Relaxed crystal structures

Fe21Al2B6 (Fm-3m), relaxed in revTPSS:
{"group": "Fm-3m", "cell": {"a": 10.493}, "sites": [["Fe", "4a", 0, 0, 0], ["Fe", "32f", 0.3845, 0.3845, 0.3845], ["Fe", "48h", 0, 0.1715, 0.1715], ["Al", "8c", 0.25, 0.25, 0.25], ["B", "24e", 0.2733, 0, 0]]}
